Relaxed structures: amorphous Ge44As21Te35

A learned potential made each cell by melting and quenching, and DFT then relaxed it at 0 K.

A cell of the glass, with its volume free (As20Ge43Te34), relaxed in r2SCAN+rVV10:
97
Lattice="14.0773 0 0 0 14.0773 0 0 0 14.0773" pbc="T T T"
Te 5.472 1.755 0.288
Te 0.237 7.448 0.41
Ge 4.874 12.161 0.445
Ge 8.586 12.299 0.414
Ge 9.522 3.417 0.987
As 0.623 12.9 1.048
Ge 3.715 8.768 1.097
Te 6.158 9.948 1.177
As 13.293 10.844 1.376
As 3.22 0.989 1.533
Ge 11.224 1.495 1.72
Ge 8.173 5.469 1.697
Ge 12.425 5.876 1.655
Te 5.653 4.783 1.83
Te 10.97 8.236 2.249
As 1.639 4.073 2.644
As 4.32 13.156 2.625
As 4.428 6.917 2.736
Ge 9.446 11.938 2.774
Ge 2.126 12.056 2.863
Te 8.98 0.495 2.976
Ge 1.013 7.86 3.02
Te 13.091 0.155 3.145
Ge 11.927 11.827 3.236
Ge 2.691 9.696 3.267
As 3.421 2.516 3.479
Ge 9.129 6.843 3.545
As 2.419 6.033 3.916
Ge 12.901 8.265 4.137
Ge 7.403 11.104 4.12
Te 11.714 3.328 4.411
Ge 0.271 3.443 4.663
Ge 5.393 8.094 4.707
Ge 7.799 8.631 4.656
Ge 4.451 10.399 5.024
As 12.849 10.511 5.14
Te 6.093 0.599 5.226
Ge 1.872 1.519 5.158
Ge 10.444 5.55 5.195
Te 1.301 12.991 5.238
Ge 6.437 4.69 5.319
Ge 8.773 0.893 5.737
As 10.796 9.431 6.117
As 12.024 7.237 6.189
Te 8.953 12.205 6.21
Te 0.848 5.311 6.433
Ge 5.389 2.726 6.59
Te 8.759 4.091 6.618
Te 5.32 6.626 6.965
Ge 7.489 8.236 7.135
As 11.948 0.35 7.235
As 3.09 1.937 7.287
As 3.898 13.655 7.27
Te 3.91 10.021 7.697
Te 12.813 4.662 8.25
Ge 11.791 10.038 8.295
Te 0.155 9.022 8.403
Ge 7.44 12.31 8.375
Ge 6.4 10.054 8.492
Te 9.19 6.866 8.571
Ge 14.059 0.806 8.735
Ge 11.25 12.499 8.718
Te 1.768 12.814 8.912
Te 6.532 2.359 8.962
Ge 5.686 13.977 8.961
Te 10.803 1.79 9.074
Te 2.556 4.183 9.614
Ge 13.441 6.893 9.689
Ge 10.444 8.732 9.851
As 9.128 12.689 10.119
Ge 0.16 2.988 10.24
Te 12.536 13.809 10.697
Te 5.884 5.38 10.79
Ge 1.324 6.086 10.901
Ge 8.994 10.368 10.945
Te 6.58 9.386 11.029
As 5.136 12.857 11.042
Ge 10.904 5.038 11.206
As 11.793 7.437 11.414
Te 2.957 8.011 11.412
Ge 2.814 13.309 11.388
Te 13.41 11.105 11.478
Ge 4.007 2.96 11.784
Ge 8.338 5.125 11.784
Te 1.629 1.367 12.269
Te 8.304 2.678 12.828
As 4.6 6.552 12.88
Ge 6.42 13.619 13.095
Ge 0.997 5.185 13.197
Te 9.796 10.067 13.442
Te 2.496 11.449 13.38
Ge 11.96 11.575 13.565
Te 10.697 13.899 13.608
As 3.298 4.567 13.687
Te 8.342 6.975 13.659
As 11.164 4.929 13.793
Te 13.264 3.307 13.97

A cell of the glass, with its volume free (As22Ge45Te36), relaxed in r2SCAN+rVV10:
103
Lattice="14.353 0 0 0 14.353 0 0 0 14.353" pbc="T T T"
Ge 13.95 2.303 0.135
Te 1.064 5.007 0.592
Te 0.698 9.637 0.674
Ge 5.487 13.396 0.653
As 6.586 1.144 1.201
Ge 2.275 7.35 1.248
Ge 10.726 10.556 1.373
Ge 4.233 4.81 1.736
Te 4.445 9.847 1.712
Ge 6.604 11.45 1.722
Te 9.171 3.218 1.944
Te 6.397 6.472 2.04
Te 10.023 13.238 2.08
As 12.32 6.244 2.214
Ge 3.484 13.425 2.236
Ge 4.734 2.434 2.43
Ge 9.119 6.244 2.422
As 2.503 1.306 2.479
Te 13.129 2.423 2.737
Ge 0.016 4.926 3.038
Ge 0.383 10.116 3.188
Te 9.516 8.955 3.318
Ge 11.189 4.32 3.385
Ge 7.318 0.562 3.547
As 12.511 11.043 3.465
Ge 12.797 13.603 3.616
Ge 2.196 11.75 3.669
Ge 7.281 10.213 3.967
As 5.052 8.875 4.078
Te 5.427 13.062 4.09
As 0.782 7.976 4.418
Te 5.937 2.532 4.799
Ge 2.479 1.009 4.926
As 12.81 7.48 4.992
Ge 8.673 13.228 5.048
Te 3.738 5.599 5.291
Te 0.791 13.303 5.321
Ge 3.577 10.551 5.366
Ge 11.878 9.753 5.467
Te 0.683 2.802 5.866
Te 11.285 13.657 5.976
Ge 4.653 0.472 6.22
As 11.519 3.327 6.223
Ge 6.369 5.815 6.171
As 9.064 3.705 6.259
Ge 1.71 9.207 6.411
Ge 7.596 10.12 6.462
Te 9.496 6.302 6.673
Ge 2.582 4.171 7.098
As 13.666 6.671 7.16
Te 13.876 10.513 7.341
Te 7.552 14.139 7.341
Te 6.02 8.21 7.437
Te 10.037 9.941 7.485
Ge 11.935 1.327 7.595
Te 3.882 12.029 7.568
Ge 11.739 5.276 7.735
Ge 6.464 11.804 7.885
Ge 14.316 1.501 8.218
Te 3.936 2.184 8.18
As 8.187 3.107 8.503
As 6.346 4.786 8.534
Te 2.723 8.409 8.743
As 12.919 8.442 8.707
As 1.408 5.319 8.969
Ge 7.877 6.674 9.244
Ge 9.646 12.91 9.397
As 0.683 13.867 9.453
Ge 14.105 3.531 9.637
Te 11.022 0.85 10.029
As 11.918 4.829 10.13
Ge 9.4 4.561 10.173
Ge 0.534 8.459 10.165
As 3.169 4.189 10.346
Ge 6.899 11.362 10.313
Te 8.876 9.557 10.5
Te 4.735 0.565 10.782
Ge 12.922 13.312 10.962
As 7.747 13.5 11.077
Ge 2.129 0.534 11.168
As 10.841 11.321 11.214
Te 0.373 10.653 11.523
Te 4.783 10.667 11.664
Te 1.263 3.017 11.842
As 0.458 6.633 11.821
Te 6.42 6.906 11.879
Te 8.328 2.99 12.06
Ge 4.149 5.653 12.094
As 12.649 7.45 12.496
Ge 9.266 12.496 12.685
Ge 4.613 13.086 12.686
Te 2.72 7.723 12.914
As 12.149 3.485 13.139
Ge 12.801 9.866 13.367
Te 2.094 13.486 13.387
Te 4.628 3.623 13.672
Te 13.027 14.047 13.719
Ge 7.262 5.142 13.838
Ge 10.101 2.444 13.945
Ge 10.418 14.273 14.039
Te 9.572 6.842 14.137
Te 8.231 10.504 14.144
Ge 11.993 5.753 14.201

A cell of the glass, with its volume free (As20Ge43Te34), relaxed in r2SCAN+rVV10:
97
Lattice="14.0524 0 0 0 14.0524 0 0 0 14.0524" pbc="T T T"
Te 7.185 1.24 0.147
As 7.046 9.994 0.083
Ge 9.025 13.428 0.111
Ge 5.181 13.707 0.71
As 1.154 10.302 0.869
Te 2.542 2.348 1.214
As 0.231 12.566 1.218
Ge 3.824 4.645 1.271
As 1.878 6.24 1.274
Ge 8.796 11.239 1.332
Te 9.424 3.955 1.409
Ge 10.97 10.069 1.414
As 5.372 11.336 1.353
Ge 7.333 5.572 1.513
Ge 10.684 7.606 1.776
Te 12.039 1.526 2.054
Ge 4.349 1.02 2.636
As 8.37 7.519 2.703
Ge 12.475 11.604 2.664
Ge 2.728 7.898 2.94
As 5.496 4.808 3.101
As 2.151 10.31 3.117
Ge 0.806 0.737 3.261
As 6.335 2.443 3.335
Te 5.339 8.245 3.263
Ge 11.016 13.566 3.456
Te 12.202 6.325 3.664
Ge 8.025 11.217 3.686
As 8.813 3.719 3.94
Ge 13.968 10.217 4.121
Te 8.383 13.761 4.127
Ge 5.565 10.848 4.299
Te 3.05 13.628 4.339
Te 0.901 3.286 4.55
As 8.25 6.084 4.693
Te 10.159 9.954 4.857
As 2.017 6.793 5.004
Ge 13.851 7.896 5.051
Ge 13.836 14.024 5.489
As 10.72 3.521 5.654
As 11.399 0.136 5.774
Ge 6.409 2.447 5.849
Ge 10.509 6.005 5.751
Ge 5.441 7.717 6.128
As 3.059 8.679 6.177
Ge 11.259 11.795 6.422
Te 13.982 11.497 6.458
Te 5.896 13.99 6.467
Ge 13.335 3.852 6.614
Te 4.698 4.235 6.641
Te 6.393 10.193 6.835
Ge 0.647 1.744 6.975
Ge 8.644 3.066 7.034
Te 13.013 8.357 7.478
Ge 3.109 1.581 7.768
Ge 8.885 9.109 8.036
Ge 10.793 7.025 8.105
Te 1.608 5.233 8.158
Ge 2.643 7.652 8.339
Te 8.087 5.211 8.372
Te 9.5 1.131 8.625
Te 2.478 13.012 8.585
Ge 7.368 13.456 8.709
Te 10.423 11.181 8.775
Ge 5.57 4.522 9.236
Te 5.185 7.408 9.238
Ge 0.182 0.352 9.571
Ge 1.548 9.482 9.638
Te 11.786 4.804 9.745
As 5.575 11.134 10.106
Te 5.825 1.161 10.239
Ge 0.156 5.507 10.282
Te 2.188 1.921 10.53
Ge 4.281 13.137 10.574
Ge 3.925 9.374 10.693
Te 8.324 8.689 10.778
Te 0.077 12.25 11.195
Ge 8.712 1.651 11.273
Te 0.322 7.938 11.51
Ge 10.604 6.69 11.603
Te 9.065 12.831 11.59
As 3.392 5.388 11.672
Te 11.467 1.933 11.826
Ge 1.341 4.018 11.823
Ge 7.294 10.85 11.825
Te 8.678 4.759 12.237
As 4.276 8.747 13.021
Te 11.711 10.152 12.988
Te 3.062 13.337 12.969
Ge 2.428 7.148 13.095
As 4.982 4.297 13.176
As 6.656 6.155 13.23
Ge 12.735 12.525 13.36
Ge 11.251 0.399 13.879
Te 13.957 3.732 13.864
Te 12.08 6.355 13.967
Ge 3.383 10.84 13.986

A cell of the glass, with its volume free (As22Ge45Te36), relaxed in r2SCAN+rVV10:
103
Lattice="14.3649 0 0 0 14.3649 0 0 0 14.3649" pbc="T T T"
Ge 9.988 6.563 0.326
Te 11.346 10.495 0.289
Te 1.64 9.898 0.402
Ge 9.932 0.357 0.485
Ge 0.047 2.514 0.792
Te 0.278 5.945 0.922
Te 7.685 7.759 0.978
As 8.636 12.575 1.031
Te 0.287 14.097 1.17
Te 6.256 1.561 1.373
Ge 2.756 0.67 1.608
As 2.333 3.086 1.695
Ge 4.146 6.278 2.171
As 4.658 8.695 2.423
Ge 11.072 1.358 2.53
Ge 11.047 8.945 2.478
Te 4.704 12.218 2.463
Ge 6.92 13.646 2.483
As 10.789 6.458 2.721
Ge 13.058 5.43 2.945
Ge 1.84 6.722 2.864
As 2.241 9.193 2.88
As 13.113 2.863 2.955
Te 9.075 2.904 3.24
As 9.163 10.127 3.537
Te 5.685 4.736 3.594
Te 13.314 9.568 3.589
Ge 14.194 14.24 3.76
As 3.409 14.103 3.869
Te 11.639 13.707 4.177
As 1.473 12.548 4.382
Ge 5.591 8.426 4.683
As 0.208 2.079 4.773
As 7.749 13.502 4.804
Te 0.436 5.845 4.907
Ge 8.101 8.338 4.881
Ge 8.987 5.95 5.088
Ge 8.277 1.512 5.275
As 10.298 10.903 5.586
Ge 5.232 6.204 5.779
Ge 12.155 9.316 5.94
Te 5.832 2.157 6.259
Te 5.019 10.577 6.287
As 5.769 13.812 6.278
Te 11.355 6.823 6.461
As 1.419 9.086 6.549
Ge 13.011 1.181 6.713
Te 11.344 3.302 6.818
As 1.388 13.191 6.776
As 3.14 5.53 6.921
Te 8.581 9.633 7.13
Te 7.344 5.73 7.278
Ge 2.549 11.106 7.307
As 13.516 12.228 7.265
Ge 9.256 1.932 7.521
Te 9.87 13.676 7.693
Ge 13.743 9.751 7.864
Ge 2.921 7.77 7.988
As 5.199 8.685 8.134
Ge 7.254 13.273 8.309
Te 2.847 1.853 8.479
Te 0.097 4.87 8.617
Ge 0.187 2.195 8.749
Ge 7.105 2.992 8.652
Ge 4.167 4.225 8.915
As 11.136 7.034 9.123
Te 13.243 13.169 9.74
Ge 11.918 4.712 9.807
Ge 13.573 7.895 9.833
Te 2.972 11.545 9.828
Te 7.249 11.154 9.965
Te 6.698 0.677 10.076
Ge 2.212 5.022 10.296
Ge 10.625 13.572 10.29
Ge 4.774 9.609 10.456
Te 2.309 7.664 10.592
Ge 3.655 0.238 10.744
Te 10.109 1.781 10.957
Ge 9.121 5.647 11.182
Ge 0.24 2.07 11.32
Te 6.876 7.257 11.412
Te 13.688 10.017 11.667
Ge 9.262 11.832 11.666
Te 12.945 6.168 11.993
Ge 11.009 9.799 12.017
Te 1.354 14.252 12.215
As 1.119 4.19 12.328
Ge 12.302 1.741 12.397
Ge 10.638 7.325 12.372
Te 4.74 2.237 12.511
Ge 5.419 12.735 12.472
Ge 7.688 9.411 13.118
As 7.784 13.291 13.172
Ge 8.125 1.467 13.303
Te 11.883 13.652 13.381
Ge 6.425 5.863 13.721
Ge 3.066 3.803 13.818
Te 8.889 4.28 13.825
Te 5.299 10.388 13.786
As 3.933 6.154 14.092
Te 11.739 3.54 14.207
Ge 13.63 8.76 14.159
Ge 4.548 0.071 14.295

A cell of the glass, with its volume free (As20Ge43Te34), relaxed in r2SCAN+rVV10:
97
Lattice="14.084 0 0 0 14.084 0 0 0 14.084" pbc="T T T"
Ge 11.672 7.73 0.046
Te 2.501 10.524 0.281
Te 2.497 6.169 0.646
Ge 10.833 12.584 0.743
As 6.928 11.548 0.764
Ge 6.128 1.863 1.32
Te 7 4.349 1.401
Ge 12.906 11.235 1.37
Ge 8.637 9.971 1.688
Te 10.354 3.309 1.773
As 0.43 2.876 1.93
Ge 12.404 1.572 2.06
As 8.263 7.608 2.11
Ge 11.421 5.781 2.237
Ge 5.818 7.578 2.156
Te 13.061 8.802 2.413
Ge 1.818 8.728 2.542
Te 0.611 12.883 2.55
Ge 5 5.29 2.968
Ge 10.164 13.149 3.03
Te 4.096 13.649 3.223
Te 7.985 0.631 3.268
Ge 4.244 2.347 3.423
Te 13.63 4.826 3.51
Te 4.793 9.624 3.533
Ge 6.468 12.291 3.634
Te 9.433 10.839 4.041
Ge 1.179 10.685 4.191
As 11.616 0.658 4.262
Ge 10.328 6.213 4.502
Ge 8.408 7.894 4.65
Te 1.939 2.438 4.839
As 13.657 13.547 4.97
Te 1.741 7.454 5.208
Te 6.431 6.084 5.254
Te 12.85 11.049 5.376
Ge 12.772 3.166 5.598
Ge 4.413 7.885 5.597
Te 10.013 3.835 5.716
Ge 3.531 0.395 5.844
Te 5.648 2.327 5.831
Te 12.259 7.323 6.048
Ge 7.75 0.66 6.059
Te 2.561 11.577 6.255
Te 6.162 12.508 6.371
Ge 13.193 5.071 7.216
Ge 1.763 9.139 7.436
Te 10.18 12.145 7.622
Ge 10.825 0.816 7.672
Ge 9.598 7.424 7.741
Ge 7.745 10.745 7.708
Te 1.612 5.591 7.877
Ge 0.215 11.352 8.019
Te 4.361 8.716 8.069
Te 13.562 0.225 8.224
Ge 9.663 4.942 8.228
As 5.512 4.523 8.322
As 4.31 0.485 8.867
As 7.719 3.437 9.045
As 11.91 4.212 9.157
Te 7.291 7.781 9.335
As 6.746 0.299 9.496
Ge 4.175 2.866 9.641
Ge 12.701 9.748 9.656
Te 1.62 3.487 9.796
As 10.784 8.196 9.802
As 7.129 11.962 9.895
Ge 11.205 11.641 10.037
As 5.639 5.981 10.345
Te 1.898 11.313 10.307
Te 10.315 1.199 10.35
Ge 12.409 13.702 10.51
Ge 11.906 6.194 10.588
Ge 3.104 13.542 10.814
As 5.276 11.029 11.258
Ge 9.11 11.611 11.349
As 7.171 4.289 11.376
Te 0.321 6.923 11.412
Ge 6.074 0.776 11.806
As 5.071 3.015 11.94
As 8.841 9.249 12.044
Ge 12.942 9.122 12.125
Te 1.636 1.141 12.185
Te 10.15 5.748 12.473
As 4.652 12.998 12.631
Ge 13.838 13.432 12.598
Ge 2.874 8.172 12.936
Ge 6.696 9.994 12.991
Ge 10.917 3.155 13.12
Ge 0.104 10.97 13.345
Te 8.096 1.262 13.397
Te 13.672 3.628 13.511
Te 5.492 7.731 13.583
Ge 8.727 12.744 13.553
As 11.996 0.457 13.93
Ge 13.983 6.245 14.034
As 10.324 9.946 13.96

A cell of the glass, with its volume free (As22Ge45Te36), relaxed in r2SCAN+rVV10:
103
Lattice="14.4578 0 0 0 14.4578 0 0 0 14.4578" pbc="T T T"
Ge 13.932 9.136 0.034
Te 9.59 10.81 0.238
As 13.164 12.903 0.275
Ge 3.575 4.576 0.453
As 8.84 3.283 0.803
As 1.164 5.159 0.895
Ge 6.596 12.03 1.143
Te 4.567 2.278 1.392
Ge 9.91 6.537 1.48
Ge 0.839 7.61 1.518
As 13.162 10.866 1.637
Ge 14.113 0.176 1.775
Te 4.959 6.372 1.87
Te 2.768 9.351 1.943
Ge 9.37 8.992 2.135
Te 12.167 3.758 2.616
Ge 6.664 4.269 2.717
Ge 0.905 10.991 2.781
As 9.435 14.134 2.788
As 8.407 1.962 2.873
Te 1.685 13.423 2.967
Te 6.934 9.387 3.172
Te 5.326 13.298 3.234
Ge 1.39 4.547 3.274
As 13.667 7.68 3.461
As 1.509 2.19 3.725
Ge 13.448 1.579 3.852
Ge 3.605 5.47 4.009
Te 8.688 5.813 4.028
Ge 9.915 3.447 4.122
Ge 13.714 5.338 4.177
Te 10.742 9.934 4.175
Ge 7.668 13.242 4.313
Te 11.178 13.743 4.703
Ge 8.402 10.873 4.779
Te 5.261 3.696 4.956
Ge 0.854 8.102 5.268
Te 3.453 7.667 5.377
Te 0.611 10.658 5.373
Ge 1.633 2.188 6.204
As 13.487 4.139 6.296
Te 3.098 0.003 6.368
As 10.127 2.862 6.478
As 7.489 14.426 6.478
Ge 6.216 6.711 6.611
Ge 9.921 0.413 6.712
As 5.994 9.267 6.737
As 2.706 4.295 6.953
Ge 0.571 13.393 6.968
Ge 11.359 5.114 7.116
As 8.211 10.192 7.145
Ge 7.918 3.59 7.572
As 0.527 7.717 7.667
Te 12.383 7.748 7.71
Te 14.133 1.383 7.811
Ge 0.615 5.261 7.778
Te 11.9 11.625 7.769
Ge 7.365 12.399 7.933
Te 8.56 6.34 8.058
Ge 11.058 13.963 8.806
Te 5.508 1.951 8.882
As 5.061 6.14 8.941
Ge 3.504 0.147 9.014
Ge 3.838 3.924 9.098
Ge 5.441 9.491 9.083
Te 4.983 12.084 9.061
Ge 11.309 4.182 9.53
Te 1.281 12.384 9.463
Te 9.152 2.719 9.847
Te 3.431 7.966 9.816
Ge 13.615 10.699 9.796
Ge 10.251 10.621 9.854
Te 8.818 13 10.064
Ge 0.351 4.658 10.213
Ge 7.13 6.466 10.326
Ge 12.408 8.355 10.34
Ge 1.99 1.287 10.64
As 13.064 3.039 10.839
Te 10.59 6.336 10.928
Te 7.173 8.998 10.973
Ge 2.438 3.707 11.145
Ge 12.111 0.074 11.162
Ge 0.188 14.13 11.25
Te 0.039 6.917 11.535
Te 11.988 11.799 11.677
Ge 5.958 12.986 12.096
As 6.042 3.529 12.203
As 8.03 5.057 12.21
Te 4.004 0.543 12.327
As 4.14 5.006 12.566
Te 1.069 10.211 12.651
Ge 12.36 5.896 12.892
Ge 10.044 8.857 12.949
Ge 0.777 12.763 13.304
Ge 12.905 3.466 13.35
Te 10.559 2.06 13.545
Te 4.626 11.393 13.832
Te 7.938 7.091 14.015
Te 7.567 14.31 14.029
Te 0.942 1.519 14.304
Ge 6.699 2.308 14.302
As 11.872 7.777 14.372
As 2.749 13.853 14.389
